Relaxed structures from a DFT study of RhH(PF3) adsorbed on Si-terminated MnP-type RhSi(011) (axes b < a < c)

They can include metastable forms and reference structures, such as a clean host or a free molecule. Learned potentials proposed many of the starting structures, and made any amorphous part.

A slab (F3HPRh49Si48), relaxed in rev-vdW-DF2 with the first 48 atoms held:
102
Lattice="13.2151 0 0 -5.5688 11.9845 0 0 0 25" pbc="T T F"
Si 12.645 1.027 6
Si 5.431 1.414 6
Si 7.949 4.023 6
Si 0.735 4.41 6
Si 3.253 7.019 6
Si 9.255 7.406 6
Si -1.443 10.016 6
Si 4.559 10.403 6
Rh 10.353 0.718 6.726
Rh 1.421 2.201 6.726
Rh 5.657 3.714 6.726
Rh 9.94 5.197 6.726
Rh 0.961 6.71 6.726
Rh 5.244 8.194 6.726
Rh -3.735 9.707 6.726
Rh 0.548 11.19 6.726
Rh 3.475 0.243 6.992
Rh 7.711 1.756 6.992
Rh -1.221 3.239 6.992
Rh 3.015 4.752 6.992
Rh 7.298 6.235 6.992
Rh -1.681 7.748 6.992
Rh 2.602 9.231 6.992
Rh 6.838 10.744 6.992
Si 3.701 2.543 7.718
Si 9.702 2.93 7.718
Si -0.995 5.539 7.718
Si 5.006 5.926 7.718
Si 7.524 8.535 7.718
Si 0.31 8.922 7.718
Si 2.828 11.531 7.718
Si -4.386 11.918 7.718
Si 0.161 2.173 8.795
Si 6.162 2.559 8.795
Si 8.68 5.169 8.795
Si 1.466 5.556 8.795
Si 3.984 8.165 8.795
Si -3.23 8.552 8.795
Si -0.712 11.161 8.795
Si 5.289 11.548 8.795
Rh 6.848 0.35 9.521
Rh 11.084 1.863 9.521
Rh 2.152 3.346 9.521
Rh 6.388 4.859 9.521
Rh -2.544 6.343 9.521
Rh 1.692 7.856 9.521
Rh 5.975 9.339 9.521
Rh -3.004 10.852 9.521
Rh 4.231 1.411 9.742
Rh 8.436 2.913 9.736
Rh -0.478 4.393 9.736
Rh 3.749 5.92 9.73
Rh 8.043 7.384 9.739
Rh -0.95 8.913 9.737
Rh 3.35 10.382 9.729
Rh 7.567 11.909 9.733
Si 9.125 0.702 10.498
Si 1.926 1.089 10.476
Si 4.421 3.726 10.501
Si 10.428 4.084 10.519
Si -0.268 6.699 10.485
Si 5.755 7.075 10.51
Si 8.247 9.7 10.483
Si 1.061 10.067 10.482
Si 5.619 0.435 11.633
Si 7.02 3.795 11.566
Si 11.702 0.808 11.669
Si 0.927 3.471 11.664
Si 9.46 6.468 11.655
Si 2.322 6.792 11.658
Si 4.754 9.473 11.673
Si -2.378 9.789 11.663
Rh 3.305 0.166 12.247
Rh 7.689 1.576 12.306
Rh -1.38 3.181 12.27
Rh 3.033 4.579 12.281
Rh 7.164 6.177 12.274
Rh -1.666 7.583 12.271
Rh 2.454 9.175 12.263
Rh 6.841 10.578 12.272
Rh 0.717 1.183 12.496
Rh 5.017 2.571 12.456
Rh 0.336 5.646 12.508
Rh 4.527 7.168 12.512
Rh 8.852 8.647 12.495
Rh -0.149 10.162 12.506
Rh 4.147 11.657 12.532
Rh 9.284 4.218 12.655
Si 0.565 7.952 13.048
Si 6.542 8.33 13.05
Si -4.148 10.951 13.045
Si 9.939 1.978 13.08
Si 2.721 2.35 13.056
Si -1.946 5.368 13.085
Si 1.842 11.331 13.073
Si 5.152 5.015 13.269
Rh 6.931 3.838 14
H 8.282 4.681 14.437
P 6.436 3.121 15.991
F 5.023 2.449 16.255
F 7.329 1.981 16.637
F 6.419 4.099 17.235

A slab (F3HPRh49Si48), relaxed in rev-vdW-DF2 with the first 48 atoms held:
102
Lattice="13.2151 0 0 -5.5688 11.9845 0 0 0 25" pbc="T T F"
Si 12.645 1.027 6
Si 5.431 1.414 6
Si 7.949 4.023 6
Si 0.735 4.41 6
Si 3.253 7.019 6
Si 9.255 7.406 6
Si -1.443 10.016 6
Si 4.559 10.403 6
Rh 10.353 0.718 6.726
Rh 1.421 2.201 6.726
Rh 5.657 3.714 6.726
Rh 9.94 5.197 6.726
Rh 0.961 6.71 6.726
Rh 5.244 8.194 6.726
Rh -3.735 9.707 6.726
Rh 0.548 11.19 6.726
Rh 3.475 0.243 6.992
Rh 7.711 1.756 6.992
Rh -1.221 3.239 6.992
Rh 3.015 4.752 6.992
Rh 7.298 6.235 6.992
Rh -1.681 7.748 6.992
Rh 2.602 9.231 6.992
Rh 6.838 10.744 6.992
Si 3.701 2.543 7.718
Si 9.702 2.93 7.718
Si -0.995 5.539 7.718
Si 5.006 5.926 7.718
Si 7.524 8.535 7.718
Si 0.31 8.922 7.718
Si 2.828 11.531 7.718
Si -4.386 11.918 7.718
Si 0.161 2.173 8.795
Si 6.162 2.559 8.795
Si 8.68 5.169 8.795
Si 1.466 5.556 8.795
Si 3.984 8.165 8.795
Si -3.23 8.552 8.795
Si -0.712 11.161 8.795
Si 5.289 11.548 8.795
Rh 6.848 0.35 9.521
Rh 11.084 1.863 9.521
Rh 2.152 3.346 9.521
Rh 6.388 4.859 9.521
Rh -2.544 6.343 9.521
Rh 1.692 7.856 9.521
Rh 5.975 9.339 9.521
Rh -3.004 10.852 9.521
Rh 4.224 1.398 9.729
Rh 8.44 2.919 9.729
Rh -0.478 4.384 9.732
Rh 3.745 5.914 9.734
Rh 8.047 7.386 9.733
Rh -0.949 8.91 9.732
Rh 3.35 10.383 9.736
Rh 7.582 11.927 9.749
Si 9.12 0.709 10.48
Si 1.953 1.086 10.506
Si 4.433 3.703 10.501
Si 10.443 4.08 10.492
Si -0.261 6.693 10.499
Si 5.756 7.072 10.484
Si 8.258 9.696 10.476
Si 1.055 10.07 10.486
Si 11.679 0.785 11.64
Si 0.93 3.478 11.58
Si 5.613 0.466 11.66
Si 7.017 3.803 11.674
Si 9.446 6.459 11.671
Si 2.314 6.802 11.657
Si 4.744 9.456 11.663
Si -2.379 9.792 11.666
Rh 3.011 4.599 12.242
Rh 6.838 10.559 12.249
Rh 3.309 0.182 12.282
Rh 7.716 1.588 12.258
Rh -1.377 3.145 12.297
Rh 7.142 6.162 12.271
Rh -1.674 7.575 12.263
Rh 2.443 9.165 12.269
Rh 0.654 1.153 12.468
Rh 5.023 2.628 12.509
Rh 9.252 4.171 12.52
Rh 4.545 7.171 12.498
Rh 8.848 8.639 12.496
Rh -0.156 10.162 12.507
Rh 4.142 11.633 12.503
Rh 0.333 5.672 12.578
Si 5.223 4.941 13.047
Si 6.543 8.339 13.044
Si 1.837 11.343 13.05
Si 9.932 1.949 13.066
Si -1.965 5.348 13.073
Si 0.552 7.959 13.076
Si -4.152 10.95 13.05
Si 2.813 2.288 13.282
Rh 0.979 3.355 14.044
H 0.282 2.286 15.004
P 1.485 4.507 15.805
F 2.623 5.607 15.765
F 0.366 5.385 16.5
F 1.992 3.754 17.097

A slab (F3HPRh49Si48), relaxed in rev-vdW-DF2 with the first 48 atoms held:
102
Lattice="13.2151 0 0 -5.5688 11.9845 0 0 0 25" pbc="T T F"
Si 12.645 1.027 6
Si 5.431 1.414 6
Si 7.949 4.023 6
Si 0.735 4.41 6
Si 3.253 7.019 6
Si 9.255 7.406 6
Si -1.443 10.016 6
Si 4.559 10.403 6
Rh 10.353 0.718 6.726
Rh 1.421 2.201 6.726
Rh 5.657 3.714 6.726
Rh 9.94 5.197 6.726
Rh 0.961 6.71 6.726
Rh 5.244 8.194 6.726
Rh -3.735 9.707 6.726
Rh 0.548 11.19 6.726
Rh 3.475 0.243 6.992
Rh 7.711 1.756 6.992
Rh -1.221 3.239 6.992
Rh 3.015 4.752 6.992
Rh 7.298 6.235 6.992
Rh -1.681 7.748 6.992
Rh 2.602 9.231 6.992
Rh 6.838 10.744 6.992
Si 3.701 2.543 7.718
Si 9.702 2.93 7.718
Si -0.995 5.539 7.718
Si 5.006 5.926 7.718
Si 7.524 8.535 7.718
Si 0.31 8.922 7.718
Si 2.828 11.531 7.718
Si -4.386 11.918 7.718
Si 0.161 2.173 8.795
Si 6.162 2.559 8.795
Si 8.68 5.169 8.795
Si 1.466 5.556 8.795
Si 3.984 8.165 8.795
Si -3.23 8.552 8.795
Si -0.712 11.161 8.795
Si 5.289 11.548 8.795
Rh 6.848 0.35 9.521
Rh 11.084 1.863 9.521
Rh 2.152 3.346 9.521
Rh 6.388 4.859 9.521
Rh -2.544 6.343 9.521
Rh 1.692 7.856 9.521
Rh 5.975 9.339 9.521
Rh -3.004 10.852 9.521
Rh 4.221 1.396 9.732
Rh 8.443 2.922 9.728
Rh -0.474 4.391 9.734
Rh 3.745 5.915 9.735
Rh 8.046 7.386 9.729
Rh -0.952 8.911 9.733
Rh 3.361 10.404 9.749
Rh 7.563 11.899 9.731
Si 9.118 0.73 10.503
Si 1.921 1.085 10.495
Si 4.428 3.703 10.485
Si 10.446 4.083 10.5
Si -0.272 6.702 10.486
Si 5.756 7.071 10.48
Si 8.254 9.692 10.493
Si 1.054 10.076 10.476
Si 11.718 0.811 11.582
Si 4.748 9.424 11.642
Si 5.622 0.47 11.666
Si 0.934 3.469 11.658
Si 7.013 3.789 11.659
Si 9.448 6.468 11.674
Si 2.316 6.789 11.664
Si -2.384 9.789 11.671
Rh -1.355 3.173 12.245
Rh 2.435 9.153 12.249
Rh 3.315 0.174 12.262
Rh 7.724 1.578 12.277
Rh 3.024 4.581 12.269
Rh 7.145 6.168 12.258
Rh -1.681 7.575 12.273
Rh 6.82 10.565 12.302
Rh 5.022 2.643 12.506
Rh 9.223 4.164 12.507
Rh 0.329 5.646 12.501
Rh 4.545 7.16 12.503
Rh 8.839 8.65 12.52
Rh -0.154 10.165 12.496
Rh 4.157 11.567 12.467
Rh 0.743 1.191 12.568
Si 5.253 4.948 13.05
Si 0.546 7.949 13.045
Si 1.852 11.336 13.05
Si 2.726 2.356 13.068
Si -1.979 5.32 13.051
Si 6.537 8.331 13.067
Si -4.152 10.958 13.075
Si 9.848 2.01 13.263
Rh 11.586 0.81 14.055
H 5.328 11.718 15.006
P 12.292 1.877 15.802
F 0.536 2.496 15.876
F 11.509 3.178 16.25
F 12.32 1.154 17.206

A slab (F3HPRh49Si48), relaxed in rev-vdW-DF2 with the first 48 atoms held:
102
Lattice="13.2151 0 0 -5.5688 11.9845 0 0 0 25" pbc="T T F"
Si 12.645 1.027 6
Si 5.431 1.414 6
Si 7.949 4.023 6
Si 0.735 4.41 6
Si 3.253 7.019 6
Si 9.255 7.406 6
Si -1.443 10.016 6
Si 4.559 10.403 6
Rh 10.353 0.718 6.726
Rh 1.421 2.201 6.726
Rh 5.657 3.714 6.726
Rh 9.94 5.197 6.726
Rh 0.961 6.71 6.726
Rh 5.244 8.194 6.726
Rh -3.735 9.707 6.726
Rh 0.548 11.19 6.726
Rh 3.475 0.243 6.992
Rh 7.711 1.756 6.992
Rh -1.221 3.239 6.992
Rh 3.015 4.752 6.992
Rh 7.298 6.235 6.992
Rh -1.681 7.748 6.992
Rh 2.602 9.231 6.992
Rh 6.838 10.744 6.992
Si 3.701 2.543 7.718
Si 9.702 2.93 7.718
Si -0.995 5.539 7.718
Si 5.006 5.926 7.718
Si 7.524 8.535 7.718
Si 0.31 8.922 7.718
Si 2.828 11.531 7.718
Si -4.386 11.918 7.718
Si 0.161 2.173 8.795
Si 6.162 2.559 8.795
Si 8.68 5.169 8.795
Si 1.466 5.556 8.795
Si 3.984 8.165 8.795
Si -3.23 8.552 8.795
Si -0.712 11.161 8.795
Si 5.289 11.548 8.795
Rh 6.848 0.35 9.521
Rh 11.084 1.863 9.521
Rh 2.152 3.346 9.521
Rh 6.388 4.859 9.521
Rh -2.544 6.343 9.521
Rh 1.692 7.856 9.521
Rh 5.975 9.339 9.521
Rh -3.004 10.852 9.521
Rh 4.234 1.415 9.749
Rh 8.437 2.912 9.732
Rh -0.475 4.392 9.732
Rh 3.747 5.918 9.729
Rh 8.045 7.387 9.734
Rh -0.951 8.912 9.736
Rh 3.35 10.382 9.729
Rh 7.567 11.908 9.733
Si 9.128 0.703 10.492
Si 1.927 1.088 10.476
Si 4.422 3.727 10.505
Si 10.439 4.082 10.498
Si -0.268 6.698 10.486
Si 5.749 7.079 10.501
Si 8.247 9.698 10.485
Si 1.06 10.067 10.48
Si 5.619 0.435 11.641
Si 7.022 3.807 11.58
Si 11.705 0.802 11.671
Si 0.927 3.467 11.666
Si 9.453 6.463 11.657
Si 2.317 6.785 11.66
Si 4.751 9.464 11.674
Si -2.38 9.784 11.663
Rh 3.307 0.165 12.249
Rh 7.161 6.167 12.241
Rh 7.693 1.574 12.297
Rh -1.38 3.172 12.263
Rh 3.031 4.575 12.282
Rh -1.674 7.576 12.269
Rh 2.448 9.165 12.258
Rh 6.838 10.571 12.271
Rh 0.719 1.177 12.496
Rh 5.03 2.577 12.467
Rh 0.326 5.639 12.507
Rh 4.526 7.161 12.509
Rh 8.847 8.641 12.498
Rh -0.151 10.156 12.503
Rh 4.143 11.646 12.52
Rh 9.263 4.189 12.578
Si 0.557 7.944 13.05
Si 6.54 8.317 13.048
Si -4.15 10.945 13.044
Si 9.937 1.97 13.073
Si 2.725 2.347 13.05
Si -1.971 5.352 13.075
Si 1.842 11.327 13.066
Si 5.149 5.013 13.282
Rh 6.889 3.8 14.044
H 6.215 2.72 15.009
P 7.719 4.743 15.807
F 8.32 6.206 15.752
F 8.925 4.044 16.555
F 6.791 4.966 17.066

A slab (F3HPRh49Si48), relaxed in rev-vdW-DF2 with the first 48 atoms held:
102
Lattice="13.2151 0 0 -5.5688 11.9845 0 0 0 25" pbc="T T F"
Si 12.645 1.027 6
Si 5.431 1.414 6
Si 7.949 4.023 6
Si 0.735 4.41 6
Si 3.253 7.019 6
Si 9.255 7.406 6
Si -1.443 10.016 6
Si 4.559 10.403 6
Rh 10.353 0.718 6.726
Rh 1.421 2.201 6.726
Rh 5.657 3.714 6.726
Rh 9.94 5.197 6.726
Rh 0.961 6.71 6.726
Rh 5.244 8.194 6.726
Rh -3.735 9.707 6.726
Rh 0.548 11.19 6.726
Rh 3.475 0.243 6.992
Rh 7.711 1.756 6.992
Rh -1.221 3.239 6.992
Rh 3.015 4.752 6.992
Rh 7.298 6.235 6.992
Rh -1.681 7.748 6.992
Rh 2.602 9.231 6.992
Rh 6.838 10.744 6.992
Si 3.701 2.543 7.718
Si 9.702 2.93 7.718
Si -0.995 5.539 7.718
Si 5.006 5.926 7.718
Si 7.524 8.535 7.718
Si 0.31 8.922 7.718
Si 2.828 11.531 7.718
Si -4.386 11.918 7.718
Si 0.161 2.173 8.795
Si 6.162 2.559 8.795
Si 8.68 5.169 8.795
Si 1.466 5.556 8.795
Si 3.984 8.165 8.795
Si -3.23 8.552 8.795
Si -0.712 11.161 8.795
Si 5.289 11.548 8.795
Rh 6.848 0.35 9.521
Rh 11.084 1.863 9.521
Rh 2.152 3.346 9.521
Rh 6.388 4.859 9.521
Rh -2.544 6.343 9.521
Rh 1.692 7.856 9.521
Rh 5.975 9.339 9.521
Rh -3.004 10.852 9.521
Rh 4.224 1.4 9.737
Rh 8.441 2.922 9.737
Rh -0.472 4.392 9.735
Rh 3.742 5.919 9.731
Rh 8.055 7.392 9.7
Rh -0.953 8.911 9.736
Rh 3.354 10.385 9.732
Rh 7.566 11.901 9.738
Si 5.759 7.089 10.43
Si 9.125 0.709 10.48
Si 1.927 1.08 10.482
Si 4.435 3.708 10.501
Si 10.446 4.078 10.485
Si -0.273 6.701 10.486
Si 8.244 9.688 10.499
Si 1.057 10.071 10.476
Si 9.442 6.466 11.636
Si 5.611 0.464 11.665
Si 11.706 0.785 11.667
Si 0.918 3.46 11.669
Si 6.975 3.786 11.681
Si 2.302 6.764 11.656
Si 4.762 9.425 11.678
Si -2.397 9.771 11.669
Rh 7.146 6.123 12.112
Rh 2.446 9.148 12.242
Rh 3.307 0.158 12.261
Rh 7.711 1.577 12.261
Rh -1.385 3.163 12.261
Rh 3.019 4.554 12.264
Rh -1.684 7.572 12.273
Rh 6.824 10.553 12.287
Rh 4.539 7.122 12.422
Rh 0.714 1.163 12.503
Rh 5.016 2.635 12.519
Rh 9.229 4.169 12.505
Rh 0.314 5.635 12.507
Rh 8.809 8.613 12.52
Rh -0.157 10.152 12.494
Rh 4.143 11.62 12.493
Si 9.933 1.95 13.04
Si -1.992 5.34 13.043
Si 0.548 7.943 13.042
Si 1.841 11.325 13.035
Si 2.708 2.339 13.058
Si -4.162 10.925 13.051
Si 5.231 4.931 13.226
Si 6.488 8.334 13.198
Rh 6.308 6.392 14.634
H 7.313 5.467 15.462
P 5.162 6.63 16.444
F 3.728 7.291 16.351
F 4.74 5.343 17.257
F 5.713 7.483 17.657
